Relaxed structures: Pnnm FeSe2(101) on R-3m LaCuO2(01-12)

2 cells of FeSe2(101) on 3 of LaCuO2(01-12), with [10-1] along [01-1-1]; the film is strained by +1.6% and +0.1% in the plane and −0.3% along its normal. The learned potential PET-MAD placed the film on the substrate, for up to three pairs of terminations. DFT then relaxed up to 6 Å on each side of the interface, with the rest of the substrate held and the rest of the film rigid, and the same atoms of each slab alone.

The interface (18 Cu, 32 Fe, 18 La, 36 O and 64 Se atoms), relaxed in r2SCAN+rVV10:
168
Lattice="0 6.0539 0 -11.4957 0 0 0 0 53.76" pbc="T T F"
O -11.492 4.649 7.152
O -7.66 4.649 7.152
O -3.828 4.649 7.152
La -9.576 5.849 7.636
La -5.744 5.849 7.636
La -1.912 5.849 7.636
Cu -11.489 2.964 7.728
Cu -7.657 2.964 7.728
Cu -3.825 2.964 7.728
O -11.491 1.242 8.231
O -7.659 1.242 8.231
O -3.827 1.242 8.231
O -9.575 5.856 9.986
O -5.743 5.856 9.986
O -1.911 5.856 9.986
La -7.663 1.182 10.63
La -3.832 1.182 10.63
La 0 1.182 10.63
Cu -9.576 4.185 10.655
Cu -5.744 4.185 10.655
Cu -1.912 4.185 10.655
O -9.579 2.508 11.3
O -5.747 2.508 11.3
O -1.915 2.508 11.3
O -7.664 1.064 13.064
O -3.832 1.064 13.064
O 0 1.064 13.064
La -9.58 2.416 13.721
La -5.748 2.416 13.721
La -1.916 2.416 13.721
Cu -7.664 5.443 13.721
Cu -3.832 5.443 13.721
Cu 0 5.443 13.721
O -7.664 3.768 14.379
O -3.832 3.768 14.379
O 0 3.768 14.379
O -9.58 2.276 16.153
O -5.748 2.276 16.153
O -1.916 2.276 16.153
Cu -9.58 0.602 16.81
Cu -5.748 0.602 16.81
Cu -1.916 0.602 16.81
La -7.664 3.629 16.81
La -3.832 3.629 16.81
La 0 3.629 16.81
O -9.58 4.981 17.468
O -5.748 4.981 17.468
O -1.916 4.981 17.468
O -7.64 3.479 19.234
O -0.043 3.517 19.228
O -3.823 3.522 19.26
Cu -11.474 1.843 19.834
Cu -7.682 1.81 19.866
Cu -3.844 1.851 19.912
La -9.589 4.745 19.945
La -5.751 4.865 19.9
La -1.912 4.927 19.89
O -7.73 0.149 20.53
O -11.405 0.184 20.487
O -3.864 0.165 20.555
O -5.831 4.835 22.347
O -1.796 4.918 22.312
O -9.639 4.75 22.377
Cu -1.858 3.19 22.699
Cu -5.792 3.119 22.803
La -3.828 0.099 22.942
La -7.678 0.186 22.893
La -11.482 0.31 22.862
O -1.984 1.461 22.908
O -5.701 1.405 23.166
Cu -9.613 3.118 23.216
O -9.606 1.453 24.027
Se -2.698 3.732 25.602
Se -8.391 3.83 25.561
Se -1.385 0.695 25.745
Se -7.073 0.725 25.811
Fe -9.18 1.66 26.116
Fe -0.679 4.642 26.348
Fe -3.421 1.649 26.355
Fe -6.406 4.671 26.387
Se -11.318 2.463 26.687
Se -9.989 5.485 26.702
Se -4.248 5.47 26.729
Se -5.566 2.475 26.756
Se -8.502 1.711 28.388
Se -2.716 1.7 28.479
Se -7.129 4.708 28.484
Se -1.372 4.714 28.467
Fe -6.363 2.56 29.037
Fe -0.608 2.565 29.021
Fe -9.234 5.586 29.02
Fe -3.477 5.598 29.036
Se -11.346 0.366 29.621
Se -5.608 0.367 29.632
Se -9.98 3.384 29.611
Se -4.245 3.397 29.635
Se -7.106 2.589 31.269
Se -1.358 2.589 31.269
Se -8.487 5.613 31.269
Se -2.739 5.613 31.269
Fe -6.359 0.395 31.872
Fe -0.611 0.395 31.872
Fe -9.234 3.42 31.87
Fe -3.486 3.42 31.87
Se -9.981 1.227 32.473
Se -4.233 1.227 32.473
Se -11.36 4.255 32.475
Se -5.612 4.255 32.475
Se -7.106 0.415 34.12
Se -1.358 0.415 34.12
Se -8.487 3.439 34.121
Se -2.739 3.439 34.121
Fe -9.234 1.245 34.722
Fe -3.486 1.245 34.722
Fe -6.359 4.274 34.724
Fe -0.611 4.274 34.724
Se -11.36 2.08 35.327
Se -5.612 2.08 35.327
Se -9.981 5.106 35.325
Se -4.233 5.106 35.325
Se -8.487 1.264 36.972
Se -2.739 1.264 36.972
Se -7.106 4.294 36.972
Se -1.358 4.294 36.972
Fe -6.359 2.1 37.576
Fe -0.611 2.1 37.576
Fe -9.234 5.124 37.574
Fe -3.486 5.124 37.574
Se -9.981 2.932 38.176
Se -4.233 2.932 38.176
Se -11.36 5.96 38.179
Se -5.612 5.96 38.179
Se -7.106 2.119 39.824
Se -1.358 2.119 39.824
Se -8.487 5.143 39.824
Se -2.739 5.143 39.824
Fe -9.234 2.95 40.425
Fe -3.486 2.95 40.425
Fe -6.359 5.979 40.428
Fe -0.611 5.979 40.428
Se -9.981 0.757 41.028
Se -4.233 0.757 41.028
Se -11.36 3.785 41.03
Se -5.612 3.785 41.03
Se -8.479 2.971 42.67
Se -2.732 2.971 42.67
Se -7.117 6 42.67
Se -1.369 6 42.67
Fe -9.235 0.779 43.275
Fe -3.487 0.779 43.275
Fe -6.36 3.807 43.276
Fe -0.612 3.807 43.276
Se -11.351 1.633 43.827
Se -5.603 1.633 43.827
Se -9.994 4.66 43.826
Se -4.247 4.66 43.826
Se -8.474 0.916 45.585
Se -2.726 0.916 45.585
Se -7.125 3.946 45.584
Se -1.377 3.946 45.584
Fe -6.281 1.712 45.954
Fe -0.533 1.712 45.954
Fe -9.318 4.737 45.951
Fe -3.57 4.737 45.951
Se -10 2.587 46.662
Se -4.252 2.587 46.662
Se -11.352 5.615 46.665
Se -5.604 5.615 46.665

The strained slab of Pnnm FeSe2(101) alone (32 Fe and 64 Se atoms), relaxed in r2SCAN+rVV10:
96
Lattice="0 6.0539 0 -11.4957 0 0 0 0 34.56" pbc="T T F"
Se -7.137 0.759 6.772
Se -1.389 0.759 6.772
Se -8.463 3.786 6.772
Se -2.715 3.786 6.772
Fe -9.158 1.681 7.47
Fe -3.41 1.681 7.47
Fe -6.441 4.708 7.47
Fe -0.693 4.708 7.47
Se -11.344 2.478 7.839
Se -5.596 2.477 7.839
Se -10.003 5.505 7.839
Se -4.255 5.505 7.839
Se -8.473 1.725 9.592
Se -2.725 1.725 9.592
Se -7.126 4.753 9.591
Se -1.378 4.753 9.592
Fe -6.366 2.599 10.159
Fe -0.618 2.599 10.159
Fe -9.233 5.625 10.159
Fe -3.485 5.625 10.159
Se -11.354 0.4 10.755
Se -5.606 0.4 10.755
Se -9.993 3.427 10.754
Se -4.245 3.427 10.754
Se -7.109 2.623 12.399
Se -1.361 2.623 12.399
Se -8.49 5.646 12.399
Se -2.742 5.646 12.399
Fe -6.362 0.428 13.003
Fe -0.614 0.428 13.003
Fe -9.237 3.453 13.001
Fe -3.489 3.453 13.001
Se -9.984 1.26 13.603
Se -4.236 1.26 13.603
Se -11.363 4.288 13.605
Se -5.615 4.288 13.605
Se -7.109 0.448 15.251
Se -1.361 0.448 15.251
Se -8.49 3.472 15.251
Se -2.742 3.472 15.251
Fe -9.237 1.278 15.852
Fe -3.489 1.278 15.852
Fe -6.362 4.308 15.854
Fe -0.614 4.308 15.854
Se -11.363 2.114 16.457
Se -5.615 2.114 16.457
Se -9.984 5.139 16.455
Se -4.236 5.139 16.455
Se -8.49 1.297 18.103
Se -2.742 1.297 18.103
Se -7.109 4.327 18.102
Se -1.361 4.327 18.102
Fe -6.362 2.133 18.706
Fe -0.614 2.133 18.706
Fe -9.237 5.158 18.704
Fe -3.489 5.158 18.704
Se -9.984 2.965 19.307
Se -4.236 2.965 19.307
Se -11.363 5.993 19.309
Se -5.615 5.993 19.309
Se -7.109 2.152 20.954
Se -1.361 2.152 20.954
Se -8.49 5.176 20.954
Se -2.742 5.176 20.954
Fe -9.237 2.983 21.556
Fe -3.489 2.983 21.556
Fe -6.362 6.012 21.558
Fe -0.614 6.012 21.558
Se -9.984 0.79 22.158
Se -4.236 0.79 22.158
Se -11.363 3.818 22.16
Se -5.615 3.818 22.16
Se -8.482 3.005 23.8
Se -2.735 3.005 23.8
Se -7.12 6.033 23.8
Se -1.372 6.033 23.8
Fe -9.238 0.812 24.406
Fe -3.49 0.812 24.406
Fe -6.363 3.84 24.406
Fe -0.615 3.84 24.406
Se -11.354 1.666 24.958
Se -5.606 1.666 24.958
Se -9.997 4.693 24.956
Se -4.25 4.693 24.956
Se -8.477 0.949 26.715
Se -2.729 0.949 26.715
Se -7.128 3.979 26.714
Se -1.38 3.979 26.714
Fe -6.284 1.746 27.084
Fe -0.536 1.746 27.084
Fe -9.321 4.77 27.082
Fe -3.573 4.77 27.082
Se -10.003 2.62 27.792
Se -4.255 2.62 27.792
Se -11.355 5.649 27.795
Se -5.607 5.649 27.795
